Relaxed structures: P-62m CaAgP(0001) on P63/mmc MoTe2(0001)

2 cells of CaAgP(0001) on 8 of MoTe2(0001), with [11-20] along [11-20]; the film is strained by +1.2% and +1.2% in the plane and −0.8% along its normal. The learned potential PET-MAD placed the film on the substrate, for up to three pairs of terminations. DFT then relaxed up to 6 Å on each side of the interface, with the rest of the substrate held and the rest of the film rigid, and the same atoms of each slab alone.

The interface (36 Ag, 36 Ca, 32 Mo, 36 P and 64 Te atoms), relaxed in r2SCAN+rVV10:
204
Lattice="7.0916 0 0 0 12.2831 0 0 0 67.2" pbc="T T F"
Te 1.768 1.024 7.508
Te 5.314 1.024 7.508
Te 3.541 4.094 7.508
Te 7.087 4.094 7.508
Te 1.768 7.165 7.508
Te 5.314 7.165 7.508
Te 3.541 10.236 7.508
Te 7.087 10.236 7.508
Mo 3.539 2.048 9.298
Mo 7.085 2.048 9.298
Mo 1.766 5.119 9.298
Mo 5.312 5.119 9.298
Mo 3.539 8.19 9.298
Mo 7.085 8.19 9.298
Mo 1.766 11.26 9.298
Mo 5.312 11.26 9.298
Te 1.767 1.024 11.091
Te 5.313 1.024 11.091
Te 3.54 4.094 11.091
Te 7.086 4.094 11.091
Te 1.767 7.165 11.091
Te 5.313 7.165 11.091
Te 3.54 10.236 11.091
Te 7.086 10.236 11.091
Te 0 2.047 14.569
Te 3.546 2.047 14.569
Te 1.773 5.118 14.569
Te 5.319 5.118 14.569
Te 0 8.189 14.569
Te 3.546 8.189 14.569
Te 1.773 11.259 14.569
Te 5.319 11.259 14.569
Mo 1.773 1.024 16.365
Mo 5.319 1.024 16.365
Mo 0 4.094 16.365
Mo 3.546 4.094 16.365
Mo 1.773 7.165 16.365
Mo 5.319 7.165 16.365
Mo 0 10.236 16.365
Mo 3.546 10.236 16.365
Te 0 2.047 18.16
Te 3.546 2.047 18.16
Te 1.773 5.118 18.16
Te 5.319 5.118 18.16
Te 0 8.189 18.16
Te 3.546 8.189 18.16
Te 1.773 11.259 18.16
Te 5.319 11.259 18.16
Te 1.773 1.024 21.689
Te 5.319 1.024 21.689
Te 0 4.094 21.689
Te 3.546 4.094 21.689
Te 1.773 7.165 21.689
Te 5.319 7.165 21.689
Te 0 10.236 21.689
Te 3.546 10.236 21.689
Mo 0 2.047 23.484
Mo 3.546 2.047 23.484
Mo 1.773 5.118 23.484
Mo 5.319 5.118 23.484
Mo 0 8.189 23.484
Mo 3.546 8.189 23.484
Mo 1.773 11.259 23.484
Mo 5.319 11.259 23.484
Te 1.773 1.024 25.28
Te 5.319 1.024 25.28
Te 0 4.094 25.28
Te 3.546 4.094 25.28
Te 1.773 7.165 25.28
Te 5.319 7.165 25.28
Te 0 10.236 25.28
Te 3.546 10.236 25.28
Te 0.005 8.152 28.742
Te 3.557 8.152 28.744
Te 1.771 11.258 28.729
Te 5.315 11.264 28.728
Te 0.006 2.055 28.759
Te 3.552 2.054 28.776
Te 1.779 5.088 28.78
Te 5.327 5.079 28.768
Mo 1.761 1.022 30.542
Mo 1.78 7.139 30.543
Mo 5.332 7.111 30.546
Mo 3.545 10.216 30.524
Mo 7.085 10.218 30.504
Mo 5.341 1.02 30.552
Mo 0 4.082 30.59
Mo 3.559 4.1 30.591
Te 3.553 2.027 32.347
Te 0 8.179 32.329
Te 3.572 8.178 32.3
Te 1.76 11.224 32.29
Te 5.308 11.246 32.295
Te 0.008 2.024 32.376
Te 1.781 5.116 32.38
Te 5.327 5.107 32.396
Ca 2.151 0.436 35.083
Ca 2.11 7.537 35.076
Ca 6.319 10.093 35.093
P 3.472 10.118 35.193
P 7.057 8.046 36.938
Ag 4.458 8.391 36.868
Ag 4.471 11.842 36.867
P 7.062 12.18 36.904
P 3.463 1.963 36.994
Ag 5.061 3.98 36.981
P 3.459 5.994 36.967
Ag 1.679 10.117 37.006
Ag 0.865 2.397 37.139
Ag 0.867 5.549 37.141
P 6.972 3.975 38.906
Ca 2.056 0.332 39.008
Ca 5.544 1.459 38.967
Ca 2.84 3.976 39.01
Ca 5.541 6.49 38.968
Ca 2.056 7.617 39.007
P 3.509 10.117 39.045
Ca 6.382 10.115 38.974
P 3.479 1.927 41.06
Ag 0.822 2.437 41.062
Ag 5.249 3.97 41.061
Ag 0.827 5.521 41.062
P 3.479 6.02 41.063
P 7.025 8.068 41.06
Ag 4.368 8.579 41.062
Ag 1.703 10.111 41.061
Ag 4.372 11.663 41.062
P 7.025 12.161 41.063
Ca 2.005 0.366 43.131
Ca 5.566 1.446 43.131
Ca 2.867 3.967 43.131
P 7.027 3.977 43.131
Ca 5.551 6.508 43.131
Ca 2.02 7.588 43.131
P 3.481 10.119 43.131
Ca 6.413 10.109 43.131
P 3.479 1.927 45.199
Ag 0.822 2.437 45.201
Ag 5.249 3.97 45.2
Ag 0.827 5.521 45.2
P 3.479 6.02 45.202
P 7.025 8.068 45.199
Ag 4.368 8.579 45.201
Ag 1.703 10.111 45.2
Ag 4.372 11.663 45.2
P 7.025 12.161 45.202
Ca 2.005 0.366 47.269
Ca 5.566 1.446 47.27
Ca 2.867 3.967 47.27
P 7.027 3.977 47.269
Ca 5.551 6.508 47.269
Ca 2.02 7.588 47.27
P 3.481 10.119 47.269
Ca 6.413 10.109 47.27
P 3.479 1.927 49.338
Ag 0.822 2.437 49.34
Ag 5.249 3.97 49.338
Ag 0.827 5.521 49.339
P 3.479 6.02 49.341
P 7.025 8.068 49.338
Ag 4.368 8.579 49.34
Ag 1.703 10.111 49.338
Ag 4.372 11.663 49.339
P 7.025 12.161 49.341
Ca 2.005 0.366 51.408
Ca 5.566 1.446 51.408
Ca 2.867 3.967 51.408
P 7.027 3.977 51.408
Ca 5.551 6.508 51.408
Ca 2.02 7.588 51.408
P 3.481 10.119 51.408
Ca 6.413 10.109 51.408
P 3.479 1.927 53.476
Ag 0.822 2.437 53.478
Ag 5.249 3.97 53.477
Ag 0.827 5.521 53.477
P 3.479 6.02 53.479
P 7.025 8.068 53.476
Ag 4.368 8.579 53.478
Ag 1.703 10.111 53.477
Ag 4.372 11.663 53.477
P 7.025 12.161 53.479
Ca 5.591 1.481 55.502
Ca 2.878 3.975 55.536
P 7.062 3.975 55.513
Ca 5.59 6.468 55.498
Ca 6.374 10.115 55.506
Ca 1.986 0.37 55.557
Ca 1.986 7.579 55.561
P 3.408 10.117 55.681
Ag 4.421 8.516 57.391
Ag 4.426 11.715 57.392
Ag 1.481 10.115 57.527
Ag 0.858 2.372 57.555
Ag 5.264 3.974 57.574
Ag 0.857 5.575 57.56
P 7.005 8.072 57.558
P 7.006 12.161 57.559
P 3.498 1.911 57.66
P 3.497 6.039 57.661
Ca 5.73 1.454 59.414
Ca 2.677 3.975 59.409
Ca 5.727 6.498 59.408
P 6.949 3.976 59.706

The strained slab of P-62m CaAgP(0001) alone (36 Ag, 36 Ca and 36 P atoms), relaxed in r2SCAN+rVV10:
108
Lattice="7.0916 0 0 0 12.2831 0 0 0 38.4" pbc="T T F"
P 3.398 10.114 6.802
Ca 6.215 10.113 7.043
Ca 2.179 0.349 7.059
Ca 2.18 7.594 7.059
P 7.044 8.059 8.794
P 7.044 12.167 8.794
P 3.455 1.936 8.901
P 3.456 6.007 8.902
Ag 4.404 8.504 8.911
Ag 1.712 10.113 8.899
Ag 4.403 11.722 8.907
Ag 5.054 3.971 8.956
Ag 0.866 2.376 9.076
Ag 0.868 5.567 9.075
P 6.965 3.972 10.814
Ca 5.535 1.443 10.896
Ca 2.827 3.971 10.946
Ca 5.534 6.5 10.898
Ca 6.413 10.113 10.917
Ca 2.046 0.323 10.954
Ca 2.047 7.62 10.952
P 3.516 10.114 10.959
P 3.479 1.923 12.99
Ag 0.821 2.434 12.992
Ag 5.248 3.967 12.991
Ag 0.826 5.518 12.991
P 3.478 6.017 12.993
P 7.024 8.065 12.99
Ag 4.367 8.575 12.992
Ag 1.703 10.108 12.991
Ag 4.372 11.66 12.991
P 7.024 12.158 12.993
Ca 2.004 0.363 15.06
Ca 5.565 1.443 15.061
Ca 2.866 3.964 15.061
P 7.026 3.974 15.061
Ca 5.55 6.504 15.06
Ca 2.019 7.584 15.061
P 3.481 10.116 15.061
Ca 6.412 10.106 15.061
P 3.479 1.923 17.129
Ag 0.821 2.434 17.131
Ag 5.248 3.967 17.129
Ag 0.826 5.518 17.13
P 3.478 6.017 17.132
P 7.024 8.065 17.129
Ag 4.367 8.575 17.131
Ag 1.703 10.108 17.129
Ag 4.372 11.66 17.13
P 7.024 12.158 17.132
Ca 2.004 0.363 19.199
Ca 5.565 1.443 19.199
Ca 2.866 3.964 19.2
P 7.026 3.974 19.199
Ca 5.55 6.504 19.199
Ca 2.019 7.584 19.199
P 3.481 10.116 19.199
Ca 6.412 10.106 19.2
P 3.479 1.923 21.267
Ag 0.821 2.434 21.27
Ag 5.248 3.967 21.268
Ag 0.826 5.518 21.269
P 3.478 6.017 21.271
P 7.024 8.065 21.267
Ag 4.367 8.575 21.27
Ag 1.703 10.108 21.268
Ag 4.372 11.66 21.269
P 7.024 12.158 21.271
Ca 2.004 0.363 23.338
Ca 5.565 1.443 23.338
Ca 2.866 3.964 23.338
P 7.026 3.974 23.338
Ca 5.55 6.504 23.338
Ca 2.019 7.584 23.338
P 3.481 10.116 23.338
Ca 6.412 10.106 23.338
P 3.479 1.923 25.406
Ag 0.821 2.434 25.408
Ag 5.248 3.967 25.407
Ag 0.826 5.518 25.407
P 3.478 6.017 25.409
P 7.024 8.065 25.406
Ag 4.367 8.575 25.408
Ag 1.703 10.108 25.407
Ag 4.372 11.66 25.407
P 7.024 12.158 25.409
Ca 5.59 1.478 27.431
P 7.061 3.972 27.442
Ca 5.59 6.465 27.428
Ca 6.373 10.112 27.436
Ca 1.985 0.367 27.487
Ca 2.877 3.972 27.465
Ca 1.985 7.576 27.491
P 3.408 10.114 27.611
Ag 4.42 8.513 29.32
Ag 4.425 11.712 29.322
Ag 0.857 2.369 29.485
Ag 5.263 3.971 29.504
Ag 0.856 5.572 29.49
P 7.004 8.069 29.488
Ag 1.481 10.112 29.457
P 7.005 12.158 29.489
P 3.497 1.908 29.59
P 3.496 6.036 29.591
Ca 5.729 1.451 31.344
Ca 2.676 3.972 31.339
Ca 5.727 6.495 31.338
P 6.948 3.973 31.636
